Relaxed structures from a DFT study of C on Al's site next to C on Al's site in Al2O3 (R-3c)

They can include metastable forms and reference structures, such as a clean host or a free molecule. Learned potentials proposed many of the starting structures, and made any amorphous part.

A periodic cell (Al74C2O114, charge +4, net moment 2 μB), relaxed in HSE06:
190
Lattice="4.7529 10.9763 -4.3267 7.1293 -9.6043 -4.3267 -11.8822 -1.372 -4.3267" pbc="T T T"
O -0.767 -1.48 -11.858
O -0.899 1.393 -11.886
O 1.656 0.122 -11.843
Al 0.001 0.004 -10.993
Al -0.029 -2.738 -10.543
Al -2.37 1.379 -10.539
Al 2.387 1.369 -10.52
O 0.917 -4.108 -9.759
O 3.102 -2.853 -9.755
O -1.662 -5.396 -9.734
O -3.85 -4.142 -9.734
O -1.672 -2.872 -9.729
O -4.044 -1.262 -9.744
O 0.722 -1.263 -9.73
O 5.516 -1.244 -9.719
O -1.461 0.006 -9.724
O 3.322 0.004 -9.718
O -4.019 1.262 -9.745
O 0.728 1.263 -9.711
O 5.523 1.267 -9.724
O -1.645 2.86 -9.724
O 3.104 2.863 -9.724
O -3.83 4.108 -9.737
O 0.921 4.108 -9.736
O -1.646 5.372 -9.722
O -4.013 6.87 -9.548
Al -4.752 -5.491 -8.889
Al -0.007 -5.485 -8.9
Al -2.395 -1.378 -8.902
Al 2.383 -1.371 -8.917
Al 7.146 -1.368 -8.89
Al -4.757 2.737 -8.894
Al 0.005 2.747 -8.876
Al 4.768 2.749 -8.906
Al -2.262 6.852 -8.824
Al -2.392 -4.121 -8.401
Al 2.372 -4.119 -8.432
Al -4.769 -0.004 -8.417
Al -0.006 -0.001 -8.39
Al 4.772 0.006 -8.405
Al -2.367 4.099 -8.4
Al 2.384 4.113 -8.407
Al -4.783 -8.163 -8.307
Al 9.466 -0.076 -8.331
Al -4.656 8.312 -8.35
O -3.117 -8.366 -7.596
O -5.513 -6.718 -7.558
O -0.728 -6.747 -7.567
O -3.321 -5.501 -7.575
O 1.455 -5.479 -7.571
O -5.53 -4.228 -7.576
O -0.728 -4.235 -7.583
O 4.021 -4.232 -7.583
O -3.146 -2.639 -7.583
O 1.649 -2.635 -7.596
O 6.396 -2.634 -7.562
O -5.78 -1.416 -7.59
O -0.945 -1.375 -7.589
O 3.837 -1.378 -7.583
O 8.571 -1.417 -7.553
O -3.14 -0.127 -7.588
O 1.654 -0.109 -7.577
O 6.421 -0.11 -7.564
O -5.494 1.483 -7.584
O -0.725 1.481 -7.553
O 4.048 1.501 -7.578
O 8.825 1.492 -7.605
O -3.3 2.741 -7.567
O 6.227 2.77 -7.574
O -5.486 4.02 -7.589
O -0.727 3.998 -7.554
O 4.038 4.024 -7.573
O 8.783 4.028 -7.567
O -7.856 5.598 -7.574
O -3.119 5.613 -7.602
O 1.661 5.598 -7.567
O -5.671 6.919 -7.64
O -0.889 6.865 -7.559
O -0.894 -9.571 -7.514
O 1.459 2.736 -7.549
O -3.045 8.124 -7.522
Al 4.746 -2.75 -6.769
Al -0.011 -2.741 -6.787
Al -2.392 1.345 -6.771
Al 2.405 1.366 -6.764
Al -2.372 -6.862 -6.725
Al 2.377 -6.861 -6.747
Al -7.137 -6.85 -6.698
Al 9.499 -2.786 -6.708
Al -4.8 -2.749 -6.742
Al -7.128 1.361 -6.727
Al 7.145 1.387 -6.743
Al -4.77 5.509 -6.743
Al 0.016 5.477 -6.724
Al 4.74 5.522 -6.743
Al -2.334 9.63 -6.702
Al -0.005 -5.486 -6.256
Al 4.761 -5.498 -6.283
Al -2.419 -1.398 -6.278
Al 2.375 -1.375 -6.314
Al -4.769 2.756 -6.257
Al 4.76 2.786 -6.272
Al 2.375 6.871 -6.254
Al 2.424 -9.599 -6.238
Al -4.753 -5.487 -6.234
Al 7.114 -1.387 -6.237
Al -7.205 -1.338 -6.17
Al -9.493 2.71 -6.237
Al 0.017 2.724 -6.238
Al 7.147 6.813 -6.247
Al -2.361 6.888 -6.21
O -1.483 -2.777 -5.466
O 0.721 -1.494 -5.464
O -1.708 0.108 -5.458
O 5.499 6.846 -5.464
O 3.153 -8.12 -5.405
O 5.717 -6.884 -5.423
O 0.944 -6.847 -5.406
O 7.859 -5.701 -5.381
O -1.649 -5.601 -5.413
O 3.136 -5.63 -5.423
O -4.052 -4 -5.41
O 0.74 -3.982 -5.385
O 5.476 -4.028 -5.413
O -6.264 -2.753 -5.441
O 3.276 -2.765 -5.421
O -4.06 -1.488 -5.417
O 5.434 -1.491 -5.375
O -6.412 0.121 -5.401
O 3.144 0.108 -5.45
O -8.596 1.34 -5.399
O -3.864 1.368 -5.421
O 5.687 1.418 -5.428
O -6.414 2.635 -5.413
O -1.634 2.619 -5.379
O 3.103 2.635 -5.407
O -4.026 4.235 -5.427
O 0.733 4.212 -5.391
O 5.488 4.275 -5.426
O -1.453 5.492 -5.414
O 3.312 5.516 -5.402
O 0.741 6.75 -5.397
O 3.117 8.391 -5.412
O 1.027 9.648 -5.391
O -8.74 -1.482 -5.258
O 0.917 1.314 -5.341
Al 2.406 -4.186 -4.673
Al -2.396 -4.136 -4.586
Al -0.097 -0.08 -4.631
Al -4.78 -0.012 -4.57
Al 4.792 0.076 -4.65
Al -2.386 4.133 -4.58
Al 2.382 4.131 -4.573
Al 4.754 -8.159 -4.511
Al -9.415 -0.019 -4.475
Al 4.707 8.218 -4.517
Al -0.091 -2.725 -4.179
Al -2.491 1.381 -4.156
Al 2.376 -6.857 -4.091
Al 4.752 -2.817 -4.143
Al -4.725 -2.732 -4.084
Al -7.11 1.392 -4.068
Al 2.422 1.387 -4.137
Al 0.004 5.495 -4.087
Al 4.748 5.473 -4.081
O -0.766 -1.262 -3.395
O 1.741 -0.288 -3.373
O -0.74 1.362 -3.432
O 1.646 -5.275 -3.272
O -0.91 -4.084 -3.255
O -3.093 -2.865 -3.253
C 2.367 -1.373 -3.26
O -3.107 2.86 -3.259
O 3.817 4.089 -3.252
O 3.788 -4.092 -3.23
O 1.723 -2.505 -3.21
O 3.673 -1.394 -3.225
O -5.446 -1.256 -3.237
O -3.241 0.01 -3.213
O 4.013 1.213 -3.242
O -5.454 1.256 -3.244
O 1.63 2.759 -3.19
O -0.923 4.124 -3.243
O 1.641 5.33 -3.228
Al -2.301 -1.406 -2.484
Al -0.018 2.791 -2.407
O -1.297 0.022 -1.102
C 0.009 0.001 -1.067
O 0.654 1.133 -1.117
O 0.635 -1.084 -0.954

A periodic cell (Al74C2O114, charge +3, net moment 1 μB), relaxed in HSE06:
190
Lattice="4.7529 10.9763 -4.3267 7.1293 -9.6043 -4.3267 -11.8822 -1.372 -4.3267" pbc="T T T"
O -0.729 -1.501 -11.919
O 1.651 0.1 -11.884
O -0.936 1.362 -11.894
Al -0.011 -0.009 -11.058
Al 0.026 -2.736 -10.571
Al -2.392 1.37 -10.565
Al 2.376 1.365 -10.542
O -3.832 -4.136 -9.774
O 0.717 1.25 -9.751
O -1.623 -5.326 -9.683
O 0.931 -4.115 -9.739
O 3.112 -2.865 -9.736
O -1.639 -2.828 -9.727
O -4.073 -1.255 -9.723
O 0.727 -1.267 -9.748
O 5.485 -1.265 -9.741
O -1.472 -0.011 -9.746
O 3.302 0.004 -9.717
O -4.061 1.262 -9.733
O 5.478 1.262 -9.718
O -1.656 2.865 -9.741
O 3.105 2.866 -9.74
O -3.842 4.118 -9.729
O 0.918 4.12 -9.749
O -1.641 5.37 -9.729
Al -4.742 -5.514 -8.904
Al 0.033 -5.469 -8.859
Al -2.404 -1.353 -8.89
Al 2.374 -1.376 -8.892
Al 7.111 -1.347 -8.896
Al 0.005 2.732 -8.937
Al -4.762 2.75 -8.887
Al 4.752 2.756 -8.913
Al -2.379 6.84 -8.88
Al 2.37 4.107 -8.457
Al -4.754 -8.258 -8.381
Al -2.348 -4.117 -8.371
Al 2.401 -4.116 -8.406
Al -4.807 0.009 -8.406
Al -0.015 -0.015 -8.428
Al 4.721 0.024 -8.385
Al 9.489 0.007 -8.408
Al -2.377 4.101 -8.414
Al -4.754 8.225 -8.375
O -3.108 -8.348 -7.56
O -5.47 -6.752 -7.591
O -0.718 -6.732 -7.55
O -3.298 -5.493 -7.589
O 1.475 -5.474 -7.558
O -5.474 -4.225 -7.587
O 4.076 -4.244 -7.591
O -3.123 -2.636 -7.587
O 1.657 -2.646 -7.56
O 6.399 -2.618 -7.583
O -0.936 -1.37 -7.56
O 3.84 -1.399 -7.604
O 8.575 -1.355 -7.567
O -5.783 -1.328 -7.568
O -3.143 -0.121 -7.578
O 1.628 -0.146 -7.609
O 6.378 -0.097 -7.559
O -5.523 1.491 -7.56
O -0.778 1.481 -7.635
O 8.762 1.486 -7.565
O -3.309 2.738 -7.575
O 1.452 2.732 -7.599
O 6.206 2.76 -7.565
O -5.471 4.001 -7.559
O 8.778 4.007 -7.572
O 4.039 4.061 -7.601
O -7.895 5.567 -7.606
O -3.082 5.591 -7.557
O 1.625 5.598 -7.577
O -5.686 6.837 -7.589
O -0.93 6.896 -7.586
O -3.108 8.113 -7.561
O -0.919 -9.606 -7.544
O -0.712 -4.211 -7.542
O 3.988 1.544 -7.532
O -0.7 4.005 -7.544
O -8.031 2.781 -7.416
Al -4.766 -2.739 -6.753
Al -2.406 1.356 -6.751
Al 4.834 5.502 -6.805
Al -0.043 5.552 -6.832
Al -7.125 -6.858 -6.736
Al -2.373 -6.857 -6.741
Al 2.391 -6.857 -6.736
Al 0.012 -2.727 -6.719
Al 4.751 -2.747 -6.738
Al 9.55 -2.632 -6.666
Al 2.304 1.284 -6.675
Al 7.123 1.38 -6.728
Al -4.742 5.483 -6.722
Al -2.374 9.599 -6.712
Al -7.111 1.452 -6.635
Al -4.752 -5.481 -6.259
Al 4.754 -5.488 -6.25
Al -2.386 -1.372 -6.254
Al 2.392 -1.38 -6.264
Al 7.109 -1.357 -6.26
Al -0.029 2.65 -6.346
Al 4.783 2.785 -6.303
Al 2.315 6.909 -6.307
Al 2.372 -9.603 -6.247
Al 0.011 -5.474 -6.231
Al -7.099 -1.435 -6.186
Al -9.392 2.789 -6.183
Al -4.738 2.755 -6.232
Al 7.131 6.849 -6.241
Al -2.382 6.868 -6.241
O 7.911 -5.628 -5.472
O 3.141 0.09 -5.539
O 0.851 1.357 -5.535
O 2.998 3.042 -5.518
O 3.108 -8.118 -5.411
O 0.933 -6.852 -5.406
O 5.687 -6.862 -5.413
O -1.654 -5.589 -5.412
O 3.118 -5.597 -5.415
O -8.782 -4.02 -5.388
O -4.022 -3.999 -5.418
O 0.729 -3.989 -5.374
O 5.506 -4.021 -5.429
O -6.203 -2.777 -5.407
O 3.316 -2.753 -5.412
O -1.449 -2.723 -5.386
O -8.753 -1.489 -5.382
O -4.05 -1.478 -5.43
O 0.755 -1.455 -5.37
O 5.482 -1.502 -5.413
O -6.435 0.109 -5.437
O -1.672 0.113 -5.418
O -3.834 1.375 -5.408
O 5.581 1.413 -5.362
O -1.628 2.627 -5.425
O 1.071 4.139 -5.362
C 2.373 4.126 -5.413
O -4.004 4.23 -5.405
O 5.432 4.255 -5.4
O 3.011 5.269 -5.381
O -1.367 5.438 -5.432
O 0.727 6.718 -5.399
O 5.398 6.699 -5.421
O 3.091 8.325 -5.425
O 0.914 9.598 -5.415
O -8.58 1.377 -5.342
O -6.367 2.636 -5.348
Al 4.67 -0.04 -4.658
Al -0.003 0.072 -4.66
Al -2.375 -4.109 -4.602
Al 2.398 -4.109 -4.574
Al -4.761 0.011 -4.572
Al -2.356 4.089 -4.58
Al 4.739 8.215 -4.577
Al 4.737 -8.225 -4.547
Al -9.501 -0.009 -4.495
Al 2.392 -6.862 -4.106
Al 4.765 -2.75 -4.094
Al -4.755 -2.719 -4.111
Al 0.015 -2.719 -4.076
Al -2.372 1.361 -4.095
Al -0.028 5.538 -4.088
Al -7.131 1.38 -4.028
Al 4.751 5.415 -3.996
O 1.69 -5.365 -3.256
O -3.107 -2.842 -3.26
O -5.489 -1.251 -3.258
O -3.291 -0.003 -3.252
O -0.822 4.084 -3.301
O -0.941 -4.128 -3.206
O 3.844 -4.104 -3.24
O 1.658 -2.836 -3.221
O -0.65 -1.209 -3.226
O 4.018 -1.236 -3.245
O 1.719 0.234 -3.198
O -0.693 1.236 -3.243
O -5.473 1.256 -3.239
C 2.369 1.366 -3.198
O 3.671 1.361 -3.218
O -3.068 2.853 -3.246
O 1.747 2.461 -3.116
O 1.566 5.448 -3.056
Al -2.376 -1.356 -2.414
Al -0.032 2.703 -2.358
Al 2.435 -1.416 -2.345
Al -0.071 -0.004 -1.851
O 0.936 -1.358 -1.11
O -1.684 -0.118 -1.066
O 0.711 1.444 -1.033

A periodic cell (Al74C2O114, charge +2), relaxed in HSE06:
190
Lattice="4.7529 10.9763 -4.3267 7.1293 -9.6043 -4.3267 -11.8822 -1.372 -4.3267" pbc="T T T"
O -0.729 -1.497 -11.926
O 1.653 0.101 -11.89
O -0.934 1.365 -11.897
Al -0.009 -0.013 -11.065
Al -0.006 -2.755 -10.579
Al -2.39 1.37 -10.567
Al 2.375 1.366 -10.553
O 0.721 -1.277 -9.755
O 0.717 1.246 -9.755
O 0.918 4.118 -9.754
O -1.629 -5.339 -9.691
O -3.839 -4.086 -9.7
O 0.932 -4.118 -9.742
O 3.116 -2.866 -9.737
O -1.656 -2.838 -9.743
O 5.486 -1.264 -9.737
O -4.074 -1.244 -9.72
O -1.472 -0.012 -9.749
O 3.3 0.003 -9.723
O -4.058 1.265 -9.734
O 5.476 1.262 -9.72
O -1.654 2.863 -9.74
O 3.106 2.865 -9.747
O -3.839 4.118 -9.729
O -1.641 5.369 -9.724
Al -4.726 -5.507 -8.921
Al 0.014 -5.47 -8.872
Al -2.402 -1.364 -8.898
Al 2.371 -1.38 -8.901
Al 7.114 -1.363 -8.885
Al 0.009 2.731 -8.94
Al -4.759 2.75 -8.885
Al 4.75 2.755 -8.916
Al -2.376 6.84 -8.873
Al 2.369 4.109 -8.468
Al -4.75 -8.243 -8.391
Al -2.371 -4.107 -8.406
Al 2.402 -4.124 -8.409
Al -4.802 0.011 -8.404
Al -0.015 -0.018 -8.435
Al 4.726 0.019 -8.386
Al 9.485 -0.005 -8.404
Al -2.368 4.104 -8.41
Al -4.753 8.227 -8.376
O -0.918 -9.606 -7.552
O -3.106 -8.352 -7.559
O -5.476 -6.749 -7.586
O -0.717 -6.733 -7.551
O -3.3 -5.491 -7.584
O 1.472 -5.475 -7.558
O -5.486 -4.224 -7.57
O -0.721 -4.211 -7.552
O 4.074 -4.243 -7.587
O -3.116 -2.621 -7.57
O 1.656 -2.649 -7.564
O 6.405 -2.617 -7.571
O -0.932 -1.369 -7.565
O 3.839 -1.402 -7.607
O 8.568 -1.361 -7.567
O -5.782 -1.328 -7.565
O -3.137 -0.115 -7.578
O 1.628 -0.149 -7.616
O 6.377 -0.095 -7.554
O -5.508 1.489 -7.555
O -0.773 1.48 -7.638
O 8.764 1.483 -7.565
O -3.301 2.741 -7.574
O 1.458 2.723 -7.615
O 6.208 2.756 -7.568
O -5.46 4.004 -7.561
O 8.776 4.006 -7.57
O 4.043 4.055 -7.615
O -7.885 5.572 -7.606
O -3.078 5.591 -7.554
O 1.624 5.605 -7.595
O -5.682 6.839 -7.592
O -0.925 6.89 -7.58
O -3.106 8.112 -7.561
O 3.991 1.54 -7.536
O -0.694 4.008 -7.543
O -7.983 2.761 -7.438
Al -2.375 -6.854 -6.753
Al -4.764 -2.741 -6.751
Al -2.398 1.358 -6.75
Al 4.825 5.497 -6.8
Al -0.03 5.552 -6.793
Al -7.124 -6.858 -6.734
Al 2.39 -6.857 -6.74
Al 0.006 -2.732 -6.728
Al 4.761 -2.748 -6.742
Al 9.489 -2.731 -6.71
Al 2.307 1.283 -6.681
Al 7.124 1.375 -6.727
Al -4.741 5.489 -6.721
Al -2.376 9.597 -6.713
Al -7.11 1.459 -6.63
Al -4.754 -5.48 -6.267
Al 4.758 -5.49 -6.253
Al -2.388 -1.373 -6.259
Al 2.393 -1.385 -6.27
Al -0.02 2.658 -6.35
Al -9.437 2.834 -6.299
Al 4.785 2.784 -6.303
Al 2.318 6.907 -6.308
Al 2.371 -9.606 -6.246
Al 0.009 -5.475 -6.242
Al -7.099 -1.435 -6.187
Al 7.122 -1.368 -6.238
Al -4.731 2.759 -6.23
Al 7.13 6.846 -6.243
Al -2.366 6.857 -6.229
O 3.141 0.086 -5.544
O 0.853 1.356 -5.542
O 3.007 3.035 -5.526
O 3.106 -8.121 -5.41
O 0.934 -6.853 -5.41
O 5.675 -6.871 -5.412
O 7.891 -5.655 -5.444
O -1.653 -5.589 -5.417
O 3.118 -5.599 -5.415
O -8.779 -4.022 -5.39
O -4.023 -3.995 -5.419
O 0.729 -3.99 -5.381
O 5.506 -4.02 -5.426
O -6.204 -2.774 -5.4
O 3.314 -2.755 -5.413
O -1.447 -2.723 -5.388
O -8.753 -1.488 -5.385
O -4.051 -1.474 -5.426
O 0.756 -1.455 -5.374
O 5.477 -1.499 -5.409
O -6.435 0.109 -5.437
O -1.669 0.113 -5.419
O -8.588 1.393 -5.365
O -3.829 1.376 -5.406
O 5.581 1.415 -5.359
O -1.621 2.627 -5.425
O 1.083 4.139 -5.428
C 2.383 4.129 -5.448
O -3.992 4.232 -5.402
O 5.445 4.255 -5.409
O 3.036 5.261 -5.449
O -1.348 5.445 -5.415
O 0.735 6.727 -5.409
O 5.402 6.699 -5.424
O 3.095 8.325 -5.428
O 0.912 9.595 -5.413
O -6.356 2.636 -5.342
Al 4.668 -0.039 -4.656
Al -0.001 0.073 -4.662
Al -2.376 -4.111 -4.604
Al 2.397 -4.111 -4.576
Al -4.761 0.012 -4.57
Al -2.328 4.106 -4.576
Al 4.739 8.209 -4.572
Al 4.738 -8.229 -4.546
Al -9.499 0.008 -4.512
Al 2.391 -6.863 -4.107
Al 4.768 -2.753 -4.095
Al -4.754 -2.723 -4.107
Al 0.014 -2.721 -4.081
Al -2.371 1.366 -4.095
Al -7.138 1.386 -4.04
Al 4.754 5.416 -3.991
Al 0.085 5.528 -3.997
O 1.685 -5.366 -3.259
O -3.103 -2.838 -3.263
O -5.489 -1.252 -3.256
O -3.29 -0.002 -3.251
O -0.828 4.074 -3.294
O -0.937 -4.126 -3.213
O 3.84 -4.107 -3.24
O 1.658 -2.836 -3.225
O -0.649 -1.211 -3.229
O 4.018 -1.238 -3.244
O 1.717 0.227 -3.205
O -0.692 1.234 -3.244
O -5.476 1.253 -3.24
C 2.369 1.36 -3.205
O 3.67 1.35 -3.225
O -3.071 2.852 -3.246
O 1.746 2.453 -3.128
O 1.612 5.402 -3.109
Al -2.377 -1.358 -2.411
Al -0.033 2.704 -2.351
Al 2.435 -1.419 -2.345
Al -0.072 -0.008 -1.853
O 0.937 -1.361 -1.113
O -1.685 -0.122 -1.068
O 0.71 1.434 -1.038

A periodic cell (Al74C2O114, charge +4, net moment 2 μB), relaxed in DD-r2SCAN (32.2% exact exchange):
190
Lattice="4.7188 10.8976 -4.2966 7.0782 -9.5354 -4.2966 -11.797 -1.3622 -4.2966" pbc="T T T"
O -0.758 -1.467 -11.779
O 1.639 0.126 -11.76
O -0.893 1.382 -11.803
Al -0.001 0.004 -10.913
Al -0.027 -2.719 -10.473
Al -2.354 1.37 -10.465
Al 2.369 1.361 -10.447
O -1.648 -5.355 -9.666
O -3.823 -4.111 -9.665
O 0.911 -4.077 -9.693
O -1.658 -2.849 -9.662
O 3.08 -2.831 -9.685
O -4.015 -1.253 -9.674
O 0.718 -1.254 -9.663
O 5.475 -1.239 -9.653
O -1.452 0.006 -9.656
O 3.295 0.003 -9.651
O -3.992 1.254 -9.678
O 5.482 1.257 -9.657
O -1.636 2.841 -9.656
O 3.081 2.841 -9.655
O -3.807 4.085 -9.67
O 0.912 4.078 -9.667
O -1.638 5.338 -9.654
O 0.721 1.255 -9.642
Al 2.365 -1.362 -8.854
Al -4.718 -5.449 -8.824
Al -0.005 -5.444 -8.838
Al -2.378 -1.368 -8.838
Al 7.093 -1.358 -8.828
Al -4.723 2.719 -8.831
Al 0.002 2.728 -8.81
Al 4.733 2.728 -8.843
Al -2.247 6.8 -8.752
Al 2.356 -4.091 -8.376
Al -4.735 -0.004 -8.357
Al -2.374 -4.09 -8.343
Al 9.399 -0.076 -8.274
Al -0.007 -0.001 -8.332
Al 4.737 0.005 -8.348
Al -2.352 4.076 -8.335
Al 2.364 4.082 -8.348
Al -4.63 8.265 -8.293
Al -4.75 -8.102 -8.244
O 8.762 1.48 -7.552
O -5.621 6.868 -7.596
O -0.888 -9.503 -7.462
O -3.095 -8.303 -7.54
O -5.475 -6.669 -7.503
O -0.723 -6.699 -7.514
O -3.297 -5.46 -7.52
O 1.446 -5.441 -7.519
O -5.492 -4.196 -7.522
O -0.723 -4.204 -7.531
O 3.994 -4.203 -7.53
O -3.124 -2.62 -7.529
O 1.637 -2.618 -7.544
O 6.35 -2.616 -7.508
O -5.739 -1.406 -7.536
O -0.937 -1.365 -7.535
O 3.81 -1.369 -7.53
O 8.511 -1.406 -7.5
O -3.116 -0.124 -7.533
O 1.641 -0.108 -7.523
O 6.374 -0.109 -7.511
O -5.457 1.471 -7.531
O -0.722 1.469 -7.5
O 4.017 1.487 -7.524
O -3.281 2.722 -7.519
O 1.447 2.715 -7.493
O 6.182 2.749 -7.521
O -5.447 3.993 -7.537
O -0.722 3.971 -7.501
O 4.006 3.992 -7.52
O 8.718 4 -7.514
O -7.799 5.559 -7.522
O -3.087 5.574 -7.54
O 1.648 5.557 -7.514
O -0.879 6.817 -7.504
O -3.029 8.066 -7.475
Al -2.355 -6.811 -6.676
Al 2.36 -6.813 -6.7
Al 9.431 -2.763 -6.661
Al -4.766 -2.729 -6.693
Al -0.01 -2.723 -6.739
Al 4.713 -2.732 -6.721
Al -2.375 1.343 -6.721
Al -7.077 1.35 -6.679
Al 2.385 1.357 -6.713
Al 7.093 1.376 -6.695
Al 0.016 5.436 -6.674
Al -4.728 5.469 -6.698
Al 4.702 5.477 -6.696
Al -2.319 9.558 -6.655
Al -7.088 -6.8 -6.647
Al 2.359 -1.367 -6.273
Al 2.406 -9.531 -6.196
Al 4.728 -5.46 -6.242
Al -4.721 -5.447 -6.189
Al -0.005 -5.449 -6.213
Al -2.401 -1.386 -6.234
Al 7.062 -1.377 -6.194
Al -9.422 2.696 -6.193
Al -4.736 2.737 -6.215
Al 0.008 2.704 -6.191
Al 4.724 2.763 -6.228
Al -2.345 6.83 -6.168
Al 2.357 6.823 -6.211
Al 7.087 6.755 -6.22
Al -7.155 -1.33 -6.127
O 3.131 -8.064 -5.367
O 0.936 -6.8 -5.369
O 5.678 -6.834 -5.382
O -1.637 -5.561 -5.375
O 3.115 -5.591 -5.387
O -4.023 -3.972 -5.371
O 5.437 -4 -5.375
O -1.472 -2.757 -5.427
O -6.224 -2.737 -5.4
O 3.252 -2.745 -5.383
O -4.031 -1.477 -5.379
O 0.719 -1.488 -5.426
O -6.368 0.119 -5.363
O -1.691 0.107 -5.414
O 3.117 0.104 -5.407
O -8.535 1.334 -5.36
O -3.841 1.356 -5.386
O 5.645 1.406 -5.39
O -6.368 2.616 -5.375
O 3.079 2.613 -5.367
O -3.998 4.202 -5.388
O 0.727 4.18 -5.352
O 5.448 4.243 -5.389
O -1.439 5.451 -5.37
O 3.286 5.475 -5.363
O 0.737 6.702 -5.358
O 5.459 6.795 -5.427
O 3.096 8.332 -5.374
O 1.02 9.579 -5.353
O 7.807 -5.656 -5.338
O 0.735 -3.957 -5.349
O 5.393 -1.48 -5.337
O 0.901 1.305 -5.293
O -1.633 2.599 -5.349
O -8.715 -4.065 -5.211
O -8.681 -1.465 -5.224
Al 2.389 -4.158 -4.645
Al -2.38 -4.107 -4.553
Al -0.09 -0.092 -4.596
Al 4.756 0.076 -4.615
Al -2.368 4.097 -4.554
Al 4.719 -8.101 -4.479
Al -4.747 -0.012 -4.538
Al 2.364 4.101 -4.54
Al 4.677 8.16 -4.488
Al -9.348 -0.012 -4.445
Al 2.358 -6.811 -4.065
Al 4.718 -2.796 -4.114
Al -4.692 -2.713 -4.055
Al -0.091 -2.712 -4.148
Al -2.473 1.373 -4.137
Al 2.4 1.375 -4.104
Al 4.714 5.435 -4.053
Al 0.003 5.454 -4.058
Al -7.058 1.382 -4.04
O -0.757 -1.26 -3.369
O -0.723 1.341 -3.381
O 1.63 -5.242 -3.255
O 1.722 -0.287 -3.344
O -0.904 -4.059 -3.232
O 3.759 -4.064 -3.211
O -3.071 -2.843 -3.23
O 1.705 -2.494 -3.189
C 2.344 -1.366 -3.232
O 3.642 -1.388 -3.193
O -5.408 -1.248 -3.214
O -3.214 0.012 -3.193
O -5.416 1.247 -3.222
O 3.981 1.203 -3.219
O 1.618 2.741 -3.165
O -3.082 2.835 -3.236
O -0.912 4.087 -3.22
O 3.791 4.06 -3.229
O 1.629 5.293 -3.204
Al -2.284 -1.395 -2.466
Al -0.009 2.78 -2.373
O -1.284 0.026 -1.103
C 0.014 0.003 -1.064
O 0.653 1.131 -1.106
O 0.636 -1.075 -0.952
